Relaxed structures from a DFT study of an adlayer of atomic N on Al-terminated NiAl(100)

They can include metastable forms and reference structures, such as a clean host or a free molecule. Learned potentials proposed many of the starting structures, and made any amorphous part.

A slab (Al48NNi36), relaxed in rev-vdW-DF2 with the first 48 atoms held:
85
Lattice="10.3862 0 0 -3.9947 9.5872 0 0 0 22.5" pbc="T T F"
Al 1.997 0.4 6
Al 5.992 1.198 6
Al -0.399 1.997 6
Al 3.595 2.796 6
Al 7.59 3.595 6
Al 1.198 4.394 6
Al 5.193 5.193 6
Al -1.198 5.992 6
Al 2.796 6.791 6
Al 6.791 7.59 6
Al 0.399 8.389 6
Al 4.394 9.188 6
Ni 0 0 7.44
Ni 3.995 0.799 7.44
Ni 7.989 1.598 7.44
Ni 1.598 2.397 7.44
Ni 5.593 3.196 7.44
Ni -0.799 3.995 7.44
Ni 3.196 4.794 7.44
Ni 7.19 5.593 7.44
Ni 0.799 6.392 7.44
Ni 4.794 7.19 7.44
Ni -1.598 7.989 7.44
Ni 2.397 8.788 7.44
Al 1.997 0.4 8.881
Al 5.992 1.198 8.881
Al -0.399 1.997 8.881
Al 3.595 2.796 8.881
Al 7.59 3.595 8.881
Al 1.198 4.394 8.881
Al 5.193 5.193 8.881
Al -1.198 5.992 8.881
Al 2.796 6.791 8.881
Al 6.791 7.59 8.881
Al 0.399 8.389 8.881
Al 4.394 9.188 8.881
Ni 0 0 10.321
Ni 3.995 0.799 10.321
Ni 7.989 1.598 10.321
Ni 1.598 2.397 10.321
Ni 5.593 3.196 10.321
Ni -0.799 3.995 10.321
Ni 3.196 4.794 10.321
Ni 7.19 5.593 10.321
Ni 0.799 6.392 10.321
Ni 4.794 7.19 10.321
Ni -1.598 7.989 10.321
Ni 2.397 8.788 10.321
Al 1.224 4.352 11.741
Al -1.247 5.999 11.741
Al 2.845 6.784 11.741
Al 0.374 8.431 11.741
Al 1.986 0.418 11.797
Al 5.982 1.198 11.774
Al -0.389 1.998 11.774
Al 3.606 2.777 11.797
Al 7.587 3.605 11.774
Al 5.215 5.19 11.797
Al 6.769 7.593 11.797
Al 4.398 9.178 11.774
Ni 0.799 6.392 12.941
Ni 7.989 1.598 13.215
Ni -0.789 4.009 13.221
Ni 2.388 8.774 13.221
Ni 10.351 0.023 13.253
Ni 3.967 0.761 13.349
Ni 1.626 2.434 13.349
Ni 5.628 3.172 13.253
Ni 3.236 4.767 13.293
Ni 7.215 5.633 13.348
Ni 4.77 7.15 13.349
Ni -1.638 8.016 13.293
Al 6.02 1.158 14.638
Al -0.427 2.038 14.638
Al 7.638 3.585 14.638
Al 1.18 4.501 14.571
Al -1.093 6.016 14.571
Al 2.691 6.766 14.571
Al 0.418 8.282 14.571
Al 4.346 9.198 14.638
Al 1.942 0.404 14.677
Al 3.65 2.792 14.677
Al 5.218 5.144 14.677
Al 6.766 7.639 14.677
N 0.799 6.392 15.13

A slab (Al48N4Ni36), relaxed in rev-vdW-DF2 with the first 48 atoms held:
88
Lattice="10.3862 0 0 -3.9947 9.5872 0 0 0 22.5" pbc="T T F"
Al 1.997 0.4 6
Al 5.992 1.198 6
Al -0.399 1.997 6
Al 3.595 2.796 6
Al 7.59 3.595 6
Al 1.198 4.394 6
Al 5.193 5.193 6
Al -1.198 5.992 6
Al 2.796 6.791 6
Al 6.791 7.59 6
Al 0.399 8.389 6
Al 4.394 9.188 6
Ni 0 0 7.44
Ni 3.995 0.799 7.44
Ni 7.989 1.598 7.44
Ni 1.598 2.397 7.44
Ni 5.593 3.196 7.44
Ni -0.799 3.995 7.44
Ni 3.196 4.794 7.44
Ni 7.19 5.593 7.44
Ni 0.799 6.392 7.44
Ni 4.794 7.19 7.44
Ni -1.598 7.989 7.44
Ni 2.397 8.788 7.44
Al 1.997 0.4 8.881
Al 5.992 1.198 8.881
Al -0.399 1.997 8.881
Al 3.595 2.796 8.881
Al 7.59 3.595 8.881
Al 1.198 4.394 8.881
Al 5.193 5.193 8.881
Al -1.198 5.992 8.881
Al 2.796 6.791 8.881
Al 6.791 7.59 8.881
Al 0.399 8.389 8.881
Al 4.394 9.188 8.881
Ni 0 0 10.321
Ni 3.995 0.799 10.321
Ni 7.989 1.598 10.321
Ni 1.598 2.397 10.321
Ni 5.593 3.196 10.321
Ni -0.799 3.995 10.321
Ni 3.196 4.794 10.321
Ni 7.19 5.593 10.321
Ni 0.799 6.392 10.321
Ni 4.794 7.19 10.321
Ni -1.598 7.989 10.321
Ni 2.397 8.788 10.321
Al 1.941 0.437 11.735
Al 6.048 1.161 11.735
Al 3.539 2.833 11.735
Al 7.646 3.558 11.735
Al 5.137 5.23 11.735
Al -1.143 5.954 11.734
Al 6.735 7.627 11.735
Al 0.456 8.351 11.734
Al -0.4 1.997 11.814
Al 1.198 4.394 11.814
Al 2.796 6.791 11.813
Al 4.394 9.188 11.813
Ni 3.995 0.798 12.947
Ni 5.593 3.195 12.947
Ni 7.191 5.592 12.947
Ni -1.597 7.989 12.947
Ni 0.808 6.385 13.349
Ni 4.784 7.197 13.35
Ni 2.406 8.782 13.35
Ni 10.377 0.005 13.351
Ni 7.998 1.592 13.351
Ni 1.588 2.402 13.351
Ni -0.791 3.988 13.351
Ni 3.186 4.8 13.35
Al 2.107 0.326 14.646
Al 5.882 1.271 14.647
Al 3.704 2.723 14.646
Al 7.48 3.668 14.647
Al 5.302 5.121 14.646
Al -1.307 6.064 14.646
Al 6.901 7.516 14.646
Al 0.291 8.461 14.646
Al -0.4 1.997 14.731
Al 1.198 4.394 14.731
Al 2.796 6.791 14.73
Al 4.394 9.187 14.73
N 3.995 0.798 15.048
N 5.592 3.196 15.048
N 7.19 5.593 15.047
N -1.597 7.989 15.047

A slab (Al48N4Ni36), relaxed in rev-vdW-DF2 with the first 48 atoms held:
88
Lattice="10.3862 0 0 -3.9947 9.5872 0 0 0 22.5" pbc="T T F"
Al 1.997 0.4 6
Al 5.992 1.198 6
Al -0.399 1.997 6
Al 3.595 2.796 6
Al 7.59 3.595 6
Al 1.198 4.394 6
Al 5.193 5.193 6
Al -1.198 5.992 6
Al 2.796 6.791 6
Al 6.791 7.59 6
Al 0.399 8.389 6
Al 4.394 9.188 6
Ni 0 0 7.44
Ni 3.995 0.799 7.44
Ni 7.989 1.598 7.44
Ni 1.598 2.397 7.44
Ni 5.593 3.196 7.44
Ni -0.799 3.995 7.44
Ni 3.196 4.794 7.44
Ni 7.19 5.593 7.44
Ni 0.799 6.392 7.44
Ni 4.794 7.19 7.44
Ni -1.598 7.989 7.44
Ni 2.397 8.788 7.44
Al 1.997 0.4 8.881
Al 5.992 1.198 8.881
Al -0.399 1.997 8.881
Al 3.595 2.796 8.881
Al 7.59 3.595 8.881
Al 1.198 4.394 8.881
Al 5.193 5.193 8.881
Al -1.198 5.992 8.881
Al 2.796 6.791 8.881
Al 6.791 7.59 8.881
Al 0.399 8.389 8.881
Al 4.394 9.188 8.881
Ni 0 0 10.321
Ni 3.995 0.799 10.321
Ni 7.989 1.598 10.321
Ni 1.598 2.397 10.321
Ni 5.593 3.196 10.321
Ni -0.799 3.995 10.321
Ni 3.196 4.794 10.321
Ni 7.19 5.593 10.321
Ni 0.799 6.392 10.321
Ni 4.794 7.19 10.321
Ni -1.598 7.989 10.321
Ni 2.397 8.788 10.321
Al 3.595 2.796 11.644
Al 1.978 0.37 11.712
Al 5.213 5.222 11.712
Al 6.076 1.143 11.772
Al -0.432 2.006 11.784
Al 7.623 3.587 11.784
Al 1.114 4.45 11.772
Al -1.221 6.007 11.818
Al 2.776 6.818 11.784
Al 6.791 7.59 11.779
Al 0.42 8.361 11.784
Al 4.417 9.173 11.818
Ni 3.995 0.86 12.977
Ni 1.655 2.42 12.977
Ni 5.536 3.173 12.977
Ni 3.196 4.733 12.977
Ni 7.111 5.597 13.278
Ni 4.828 7.119 13.278
Ni -1.632 8.061 13.278
Ni -3.916 9.583 13.279
Ni 8.062 1.519 13.444
Ni -0.871 4.073 13.443
Ni 0.699 6.428 13.442
Ni 2.497 8.752 13.442
Al 2.103 0.557 14.621
Al 5.863 1.285 14.64
Al -0.246 2.029 14.601
Al 7.437 3.564 14.601
Al 1.328 4.308 14.641
Al 5.087 5.035 14.621
Al 2.826 6.638 14.601
Al 0.37 8.542 14.6
Al -1.325 6.077 14.739
Al 6.791 7.59 14.729
Al 4.521 9.102 14.74
Al 3.596 2.796 14.966
N 3.993 0.821 15.112
N 1.62 2.402 15.113
N 5.571 3.19 15.112
N 3.198 4.772 15.113

A slab (Al48N4Ni36), relaxed in rev-vdW-DF2 with the first 48 atoms held:
88
Lattice="10.3862 0 0 -3.9947 9.5872 0 0 0 22.5" pbc="T T F"
Al 1.997 0.4 6
Al 5.992 1.198 6
Al -0.399 1.997 6
Al 3.595 2.796 6
Al 7.59 3.595 6
Al 1.198 4.394 6
Al 5.193 5.193 6
Al -1.198 5.992 6
Al 2.796 6.791 6
Al 6.791 7.59 6
Al 0.399 8.389 6
Al 4.394 9.188 6
Ni 0 0 7.44
Ni 3.995 0.799 7.44
Ni 7.989 1.598 7.44
Ni 1.598 2.397 7.44
Ni 5.593 3.196 7.44
Ni -0.799 3.995 7.44
Ni 3.196 4.794 7.44
Ni 7.19 5.593 7.44
Ni 0.799 6.392 7.44
Ni 4.794 7.19 7.44
Ni -1.598 7.989 7.44
Ni 2.397 8.788 7.44
Al 1.997 0.4 8.881
Al 5.992 1.198 8.881
Al -0.399 1.997 8.881
Al 3.595 2.796 8.881
Al 7.59 3.595 8.881
Al 1.198 4.394 8.881
Al 5.193 5.193 8.881
Al -1.198 5.992 8.881
Al 2.796 6.791 8.881
Al 6.791 7.59 8.881
Al 0.399 8.389 8.881
Al 4.394 9.188 8.881
Ni 0 0 10.321
Ni 3.995 0.799 10.321
Ni 7.989 1.598 10.321
Ni 1.598 2.397 10.321
Ni 5.593 3.196 10.321
Ni -0.799 3.995 10.321
Ni 3.196 4.794 10.321
Ni 7.19 5.593 10.321
Ni 0.799 6.392 10.321
Ni 4.794 7.19 10.321
Ni -1.598 7.989 10.321
Ni 2.397 8.788 10.321
Al -0.359 2.042 11.737
Al -1.24 5.947 11.738
Al 0.425 8.444 11.737
Al 4.368 9.132 11.737
Al 2.04 0.463 11.755
Al 5.957 1.206 11.75
Al 3.595 2.797 11.8
Al 7.57 3.625 11.751
Al 1.218 4.364 11.75
Al 5.193 5.193 11.801
Al 2.832 6.784 11.75
Al 6.749 7.526 11.755
Ni 8.016 1.58 12.978
Ni 0.772 6.409 12.978
Ni -1.605 7.995 12.97
Ni -3.987 9.583 12.97
Ni 5.586 3.2 13.257
Ni -0.799 3.995 13.319
Ni 3.202 4.79 13.256
Ni 2.397 8.788 13.318
Ni 4.019 0.826 13.414
Ni 1.613 2.429 13.415
Ni 7.175 5.56 13.417
Ni 4.77 7.164 13.416
Al 6.108 1.215 14.604
Al 7.619 3.481 14.604
Al 1.169 4.508 14.604
Al 2.68 6.774 14.604
Al 1.931 0.3 14.673
Al -0.458 1.888 14.665
Al 3.627 2.845 14.742
Al 5.16 5.144 14.742
Al -1.141 6.102 14.665
Al 6.858 7.69 14.673
Al 0.321 8.293 14.665
Al 4.473 9.283 14.665
N 7.98 1.603 15.13
N 0.808 6.385 15.13
N -1.6 7.992 15.071
N -3.992 9.585 15.071

A slab (Al48N4Ni36), relaxed in rev-vdW-DF2 with the first 48 atoms held:
88
Lattice="10.3862 0 0 -3.9947 9.5872 0 0 0 22.5" pbc="T T F"
Al 1.997 0.4 6
Al 5.992 1.198 6
Al -0.399 1.997 6
Al 3.595 2.796 6
Al 7.59 3.595 6
Al 1.198 4.394 6
Al 5.193 5.193 6
Al -1.198 5.992 6
Al 2.796 6.791 6
Al 6.791 7.59 6
Al 0.399 8.389 6
Al 4.394 9.188 6
Ni 0 0 7.44
Ni 3.995 0.799 7.44
Ni 7.989 1.598 7.44
Ni 1.598 2.397 7.44
Ni 5.593 3.196 7.44
Ni -0.799 3.995 7.44
Ni 3.196 4.794 7.44
Ni 7.19 5.593 7.44
Ni 0.799 6.392 7.44
Ni 4.794 7.19 7.44
Ni -1.598 7.989 7.44
Ni 2.397 8.788 7.44
Al 1.997 0.4 8.881
Al 5.992 1.198 8.881
Al -0.399 1.997 8.881
Al 3.595 2.796 8.881
Al 7.59 3.595 8.881
Al 1.198 4.394 8.881
Al 5.193 5.193 8.881
Al -1.198 5.992 8.881
Al 2.796 6.791 8.881
Al 6.791 7.59 8.881
Al 0.399 8.389 8.881
Al 4.394 9.188 8.881
Ni 0 0 10.321
Ni 3.995 0.799 10.321
Ni 7.989 1.598 10.321
Ni 1.598 2.397 10.321
Ni 5.593 3.196 10.321
Ni -0.799 3.995 10.321
Ni 3.196 4.794 10.321
Ni 7.19 5.593 10.321
Ni 0.799 6.392 10.321
Ni 4.794 7.19 10.321
Ni -1.598 7.989 10.321
Ni 2.397 8.788 10.321
Al 1.952 0.435 11.716
Al 5.147 5.157 11.747
Al -1.128 5.972 11.748
Al 6.777 7.642 11.7
Al 6.029 1.204 11.768
Al -0.425 2.012 11.809
Al 3.58 2.819 11.754
Al 7.609 3.555 11.768
Al 1.225 4.398 11.82
Al 2.769 6.75 11.788
Al 0.443 8.323 11.751
Al 4.377 9.252 11.776
Ni 3.991 0.753 12.967
Ni 7.182 5.625 12.953
Ni 4.816 7.228 12.988
Ni -1.631 8.004 12.972
Ni 0.022 0.026 13.314
Ni 1.586 2.356 13.266
Ni 5.572 3.224 13.318
Ni -0.752 4.05 13.292
Ni 2.377 8.731 13.336
Ni 3.233 4.706 13.428
Ni 7.934 1.594 13.459
Ni 0.874 6.375 13.493
Al 5.858 1.147 14.601
Al 3.59 2.638 14.611
Al 7.584 3.735 14.568
Al -1.313 6.107 14.648
Al 4.461 9.082 14.616
Al 2.06 0.315 14.657
Al -0.387 2.024 14.691
Al 5.296 5.339 14.661
Al 2.967 6.781 14.657
Al 6.807 7.551 14.747
Al 0.253 8.43 14.688
Al 1.205 4.313 14.751
N 3.987 0.776 15.118
N 7.206 5.585 15.069
N -1.658 8.003 15.088
N 4.834 7.218 15.171

A slab (Al48N6Ni36), relaxed in rev-vdW-DF2 with the first 48 atoms held:
90
Lattice="10.3862 0 0 -3.9947 9.5872 0 0 0 22.5" pbc="T T F"
Al 1.997 0.4 6
Al 5.992 1.198 6
Al -0.399 1.997 6
Al 3.595 2.796 6
Al 7.59 3.595 6
Al 1.198 4.394 6
Al 5.193 5.193 6
Al -1.198 5.992 6
Al 2.796 6.791 6
Al 6.791 7.59 6
Al 0.399 8.389 6
Al 4.394 9.188 6
Ni 0 0 7.44
Ni 3.995 0.799 7.44
Ni 7.989 1.598 7.44
Ni 1.598 2.397 7.44
Ni 5.593 3.196 7.44
Ni -0.799 3.995 7.44
Ni 3.196 4.794 7.44
Ni 7.19 5.593 7.44
Ni 0.799 6.392 7.44
Ni 4.794 7.19 7.44
Ni -1.598 7.989 7.44
Ni 2.397 8.788 7.44
Al 1.997 0.4 8.881
Al 5.992 1.198 8.881
Al -0.399 1.997 8.881
Al 3.595 2.796 8.881
Al 7.59 3.595 8.881
Al 1.198 4.394 8.881
Al 5.193 5.193 8.881
Al -1.198 5.992 8.881
Al 2.796 6.791 8.881
Al 6.791 7.59 8.881
Al 0.399 8.389 8.881
Al 4.394 9.188 8.881
Ni 0 0 10.321
Ni 3.995 0.799 10.321
Ni 7.989 1.598 10.321
Ni 1.598 2.397 10.321
Ni 5.593 3.196 10.321
Ni -0.799 3.995 10.321
Ni 3.196 4.794 10.321
Ni 7.19 5.593 10.321
Ni 0.799 6.392 10.321
Ni 4.794 7.19 10.321
Ni -1.598 7.989 10.321
Ni 2.397 8.788 10.321
Al 1.995 0.397 11.663
Al 3.597 2.799 11.663
Al 5.213 5.224 11.741
Al 6.771 7.559 11.741
Al 6.035 1.135 11.771
Al -0.443 2.061 11.771
Al 7.616 3.616 11.787
Al 1.123 4.41 11.771
Al -1.208 5.96 11.787
Al 2.806 6.823 11.787
Al 0.475 8.373 11.771
Al 4.368 9.167 11.787
Ni 0.033 0.036 12.997
Ni 3.934 0.839 13.009
Ni 1.658 2.356 13.009
Ni 5.56 3.159 12.997
Ni 3.175 4.749 12.997
Ni -1.577 8.034 12.997
Ni 7.989 1.598 13.348
Ni 0.799 6.391 13.348
Ni 7.115 5.643 13.391
Ni 4.869 7.14 13.391
Ni 2.492 8.724 13.55
Ni -0.895 4.058 13.551
Al 7.412 3.569 14.639
Al 5.072 5.011 14.647
Al -1.242 6.166 14.639
Al 2.84 6.617 14.639
Al 6.912 7.772 14.647
Al 4.572 9.214 14.639
Al 5.822 1.257 14.654
Al -0.23 1.939 14.654
Al 1.318 4.26 14.654
Al 0.28 8.523 14.654
Al 2.021 0.434 14.937
Al 3.572 2.762 14.937
N 0.034 0.032 15.135
N 3.956 0.825 15.099
N 1.637 2.371 15.099
N 5.558 3.164 15.136
N 3.18 4.75 15.136
N -1.582 8.033 15.135

A slab (Al48N6Ni36), relaxed in rev-vdW-DF2 with the first 48 atoms held:
90
Lattice="10.3862 0 0 -3.9947 9.5872 0 0 0 22.5" pbc="T T F"
Al 1.997 0.4 6
Al 5.992 1.198 6
Al -0.399 1.997 6
Al 3.595 2.796 6
Al 7.59 3.595 6
Al 1.198 4.394 6
Al 5.193 5.193 6
Al -1.198 5.992 6
Al 2.796 6.791 6
Al 6.791 7.59 6
Al 0.399 8.389 6
Al 4.394 9.188 6
Ni 0 0 7.44
Ni 3.995 0.799 7.44
Ni 7.989 1.598 7.44
Ni 1.598 2.397 7.44
Ni 5.593 3.196 7.44
Ni -0.799 3.995 7.44
Ni 3.196 4.794 7.44
Ni 7.19 5.593 7.44
Ni 0.799 6.392 7.44
Ni 4.794 7.19 7.44
Ni -1.598 7.989 7.44
Ni 2.397 8.788 7.44
Al 1.997 0.4 8.881
Al 5.992 1.198 8.881
Al -0.399 1.997 8.881
Al 3.595 2.796 8.881
Al 7.59 3.595 8.881
Al 1.198 4.394 8.881
Al 5.193 5.193 8.881
Al -1.198 5.992 8.881
Al 2.796 6.791 8.881
Al 6.791 7.59 8.881
Al 0.399 8.389 8.881
Al 4.394 9.188 8.881
Ni 0 0 10.321
Ni 3.995 0.799 10.321
Ni 7.989 1.598 10.321
Ni 1.598 2.397 10.321
Ni 5.593 3.196 10.321
Ni -0.799 3.995 10.321
Ni 3.196 4.794 10.321
Ni 7.19 5.593 10.321
Ni 0.799 6.392 10.321
Ni 4.794 7.19 10.321
Ni -1.598 7.989 10.321
Ni 2.397 8.788 10.321
Al 2.014 0.362 11.709
Al 3.602 2.792 11.678
Al 5.234 5.192 11.709
Al 6.839 7.558 11.733
Al 6.035 1.17 11.767
Al -0.453 2.033 11.772
Al 7.623 3.598 11.786
Al 1.128 4.44 11.772
Al -1.191 5.987 11.83
Al 2.743 6.827 11.771
Al 0.41 8.357 11.786
Al 4.359 9.212 11.762
Ni 3.993 0.824 13.032
Ni 1.624 2.391 12.969
Ni 5.568 3.187 13.031
Ni 3.211 4.772 12.969
Ni 4.806 7.173 12.985
Ni -3.973 9.582 12.985
Ni 7.16 5.596 13.3
Ni -1.612 8.016 13.298
Ni 0.789 6.453 13.45
Ni 7.964 1.556 13.455
Ni -0.861 3.98 13.453
Ni 2.425 8.828 13.452
Al 7.411 3.611 14.65
Al 1.34 4.3 14.622
Al 0.317 8.547 14.649
Al 2.006 0.492 14.721
Al 5.811 1.319 14.714
Al -0.25 1.886 14.677
Al 5.11 5.151 14.721
Al -1.268 6.039 14.716
Al 2.956 6.697 14.676
Al 6.726 7.633 14.671
Al 4.557 9.08 14.705
Al 3.576 2.81 14.966
N 3.19 4.774 15.05
N 1.615 2.41 15.05
N 4.839 7.141 15.095
N -3.928 9.564 15.095
N 3.948 0.829 15.178
N 5.545 3.228 15.178

A slab (Al48N6Ni36), relaxed in rev-vdW-DF2 with the first 48 atoms held:
90
Lattice="10.3862 0 0 -3.9947 9.5872 0 0 0 22.5" pbc="T T F"
Al 1.997 0.4 6
Al 5.992 1.198 6
Al -0.399 1.997 6
Al 3.595 2.796 6
Al 7.59 3.595 6
Al 1.198 4.394 6
Al 5.193 5.193 6
Al -1.198 5.992 6
Al 2.796 6.791 6
Al 6.791 7.59 6
Al 0.399 8.389 6
Al 4.394 9.188 6
Ni 0 0 7.44
Ni 3.995 0.799 7.44
Ni 7.989 1.598 7.44
Ni 1.598 2.397 7.44
Ni 5.593 3.196 7.44
Ni -0.799 3.995 7.44
Ni 3.196 4.794 7.44
Ni 7.19 5.593 7.44
Ni 0.799 6.392 7.44
Ni 4.794 7.19 7.44
Ni -1.598 7.989 7.44
Ni 2.397 8.788 7.44
Al 1.997 0.4 8.881
Al 5.992 1.198 8.881
Al -0.399 1.997 8.881
Al 3.595 2.796 8.881
Al 7.59 3.595 8.881
Al 1.198 4.394 8.881
Al 5.193 5.193 8.881
Al -1.198 5.992 8.881
Al 2.796 6.791 8.881
Al 6.791 7.59 8.881
Al 0.399 8.389 8.881
Al 4.394 9.188 8.881
Ni 0 0 10.321
Ni 3.995 0.799 10.321
Ni 7.989 1.598 10.321
Ni 1.598 2.397 10.321
Ni 5.593 3.196 10.321
Ni -0.799 3.995 10.321
Ni 3.196 4.794 10.321
Ni 7.19 5.593 10.321
Ni 0.799 6.392 10.321
Ni 4.794 7.19 10.321
Ni -1.598 7.989 10.321
Ni 2.397 8.788 10.321
Al 2.024 0.44 11.744
Al 5.965 1.158 11.743
Al -0.373 2.038 11.744
Al 3.568 2.756 11.744
Al 7.617 3.636 11.744
Al 1.171 4.354 11.743
Al 5.22 5.234 11.744
Al -1.225 5.951 11.743
Al 2.823 6.831 11.743
Al 6.764 7.549 11.743
Al 0.426 8.43 11.743
Al 4.367 9.147 11.743
Ni 0 0 12.982
Ni 7.989 1.597 12.981
Ni 5.593 3.196 12.982
Ni 3.196 4.794 12.981
Ni 0.799 6.392 12.982
Ni -1.598 7.989 12.981
Ni 3.994 0.799 13.398
Ni 1.598 2.397 13.394
Ni -0.799 3.994 13.398
Ni 7.191 5.592 13.394
Ni 4.794 7.19 13.397
Ni 2.397 8.789 13.394
Al 1.926 0.292 14.678
Al 6.063 1.305 14.678
Al -0.471 1.891 14.678
Al 3.667 2.903 14.678
Al 7.519 3.488 14.678
Al 1.269 4.501 14.678
Al 5.122 5.086 14.678
Al -1.127 6.099 14.678
Al 2.726 6.684 14.678
Al 6.862 7.697 14.678
Al 0.328 8.282 14.678
Al 4.465 9.294 14.678
N 0 0.001 15.09
N 7.989 1.597 15.089
N 5.593 3.197 15.089
N 3.195 4.793 15.089
N 0.8 6.392 15.089
N -1.598 7.988 15.09

A slab (Al48N6Ni36), relaxed in rev-vdW-DF2 with the first 48 atoms held:
90
Lattice="10.3862 0 0 -3.9947 9.5872 0 0 0 22.5" pbc="T T F"
Al 1.997 0.4 6
Al 5.992 1.198 6
Al -0.399 1.997 6
Al 3.595 2.796 6
Al 7.59 3.595 6
Al 1.198 4.394 6
Al 5.193 5.193 6
Al -1.198 5.992 6
Al 2.796 6.791 6
Al 6.791 7.59 6
Al 0.399 8.389 6
Al 4.394 9.188 6
Ni 0 0 7.44
Ni 3.995 0.799 7.44
Ni 7.989 1.598 7.44
Ni 1.598 2.397 7.44
Ni 5.593 3.196 7.44
Ni -0.799 3.995 7.44
Ni 3.196 4.794 7.44
Ni 7.19 5.593 7.44
Ni 0.799 6.392 7.44
Ni 4.794 7.19 7.44
Ni -1.598 7.989 7.44
Ni 2.397 8.788 7.44
Al 1.997 0.4 8.881
Al 5.992 1.198 8.881
Al -0.399 1.997 8.881
Al 3.595 2.796 8.881
Al 7.59 3.595 8.881
Al 1.198 4.394 8.881
Al 5.193 5.193 8.881
Al -1.198 5.992 8.881
Al 2.796 6.791 8.881
Al 6.791 7.59 8.881
Al 0.399 8.389 8.881
Al 4.394 9.188 8.881
Ni 0 0 10.321
Ni 3.995 0.799 10.321
Ni 7.989 1.598 10.321
Ni 1.598 2.397 10.321
Ni 5.593 3.196 10.321
Ni -0.799 3.995 10.321
Ni 3.196 4.794 10.321
Ni 7.19 5.593 10.321
Ni 0.799 6.392 10.321
Ni 4.794 7.19 10.321
Ni -1.598 7.989 10.321
Ni 2.397 8.788 10.321
Al 1.998 0.41 11.659
Al 6.005 1.127 11.743
Al 3.591 2.817 11.686
Al -0.409 2.086 11.757
Al 7.614 3.659 11.774
Al 1.158 4.429 11.787
Al 5.183 5.232 11.763
Al -1.187 5.976 11.79
Al 2.809 6.767 11.82
Al 6.751 7.557 11.754
Al 0.468 8.336 11.763
Al 4.372 9.12 11.779
Ni 0.027 0.066 12.982
Ni 3.967 0.804 12.991
Ni 7.985 1.601 12.994
Ni 1.655 2.35 13.023
Ni 5.578 3.158 12.983
Ni -1.602 8.062 12.979
Ni 3.176 4.697 13.23
Ni 7.148 5.628 13.365
Ni 0.814 6.373 13.408
Ni 2.432 8.692 13.4
Ni -0.906 4.108 13.519
Ni 4.853 7.162 13.459
Al 1.233 4.218 14.625
Al 5.151 5.016 14.6
Al -1.264 6.199 14.637
Al 6.877 7.816 14.644
Al 0.279 8.514 14.642
Al 3.624 2.677 14.741
Al 7.497 3.418 14.718
Al 2.825 6.673 14.706
Al 4.475 9.345 14.675
Al 5.955 1.225 14.753
Al -0.376 1.986 14.763
Al 2.005 0.466 14.965
N 0.022 0.081 15.053
N 4.014 0.791 15.078
N 7.931 1.563 15.113
N 5.559 3.188 15.101
N -1.618 8.066 15.11
N 1.667 2.397 15.151

A slab (Al48N8Ni36), relaxed in rev-vdW-DF2 with the first 48 atoms held:
92
Lattice="10.3862 0 0 -3.9947 9.5872 0 0 0 22.5" pbc="T T F"
Al 1.997 0.4 6
Al 5.992 1.198 6
Al -0.399 1.997 6
Al 3.595 2.796 6
Al 7.59 3.595 6
Al 1.198 4.394 6
Al 5.193 5.193 6
Al -1.198 5.992 6
Al 2.796 6.791 6
Al 6.791 7.59 6
Al 0.399 8.389 6
Al 4.394 9.188 6
Ni 0 0 7.44
Ni 3.995 0.799 7.44
Ni 7.989 1.598 7.44
Ni 1.598 2.397 7.44
Ni 5.593 3.196 7.44
Ni -0.799 3.995 7.44
Ni 3.196 4.794 7.44
Ni 7.19 5.593 7.44
Ni 0.799 6.392 7.44
Ni 4.794 7.19 7.44
Ni -1.598 7.989 7.44
Ni 2.397 8.788 7.44
Al 1.997 0.4 8.881
Al 5.992 1.198 8.881
Al -0.399 1.997 8.881
Al 3.595 2.796 8.881
Al 7.59 3.595 8.881
Al 1.198 4.394 8.881
Al 5.193 5.193 8.881
Al -1.198 5.992 8.881
Al 2.796 6.791 8.881
Al 6.791 7.59 8.881
Al 0.399 8.389 8.881
Al 4.394 9.188 8.881
Ni 0 0 10.321
Ni 3.995 0.799 10.321
Ni 7.989 1.598 10.321
Ni 1.598 2.397 10.321
Ni 5.593 3.196 10.321
Ni -0.799 3.995 10.321
Ni 3.196 4.794 10.321
Ni 7.19 5.593 10.321
Ni 0.799 6.392 10.321
Ni 4.794 7.19 10.321
Ni -1.598 7.989 10.321
Ni 2.397 8.788 10.321
Al 5.992 1.198 11.684
Al 7.59 3.595 11.684
Al -1.198 5.992 11.684
Al 0.4 8.389 11.684
Al 1.958 0.426 11.775
Al -0.36 1.971 11.775
Al 3.556 2.822 11.775
Al 1.238 4.368 11.775
Al 5.154 5.219 11.774
Al 2.835 6.765 11.774
Al 6.752 7.616 11.774
Al 4.433 9.162 11.774
Ni 4.023 0.78 13.022
Ni 7.961 1.617 13.022
Ni 5.621 3.176 13.022
Ni -0.828 4.014 13.022
Ni 7.219 5.573 13.022
Ni 0.77 6.41 13.022
Ni -1.569 7.97 13.022
Ni 2.368 8.807 13.022
Ni 1.596 2.397 13.466
Ni 3.197 4.793 13.464
Ni 4.793 7.191 13.462
Ni -3.994 9.585 13.464
Al 2.174 0.281 14.675
Al -0.576 2.116 14.675
Al 3.772 2.678 14.675
Al 1.022 4.511 14.675
Al 5.369 5.075 14.675
Al 2.62 6.908 14.675
Al 6.968 7.473 14.675
Al 4.218 9.305 14.675
Al 5.992 1.198 14.907
Al 7.59 3.595 14.908
Al -1.198 5.991 14.908
Al 0.4 8.389 14.907
N 4.03 0.775 15.112
N 7.955 1.62 15.111
N 5.629 3.172 15.112
N -0.835 4.019 15.112
N 7.224 5.57 15.111
N 0.765 6.414 15.111
N -1.562 7.965 15.111
N 2.362 8.812 15.111
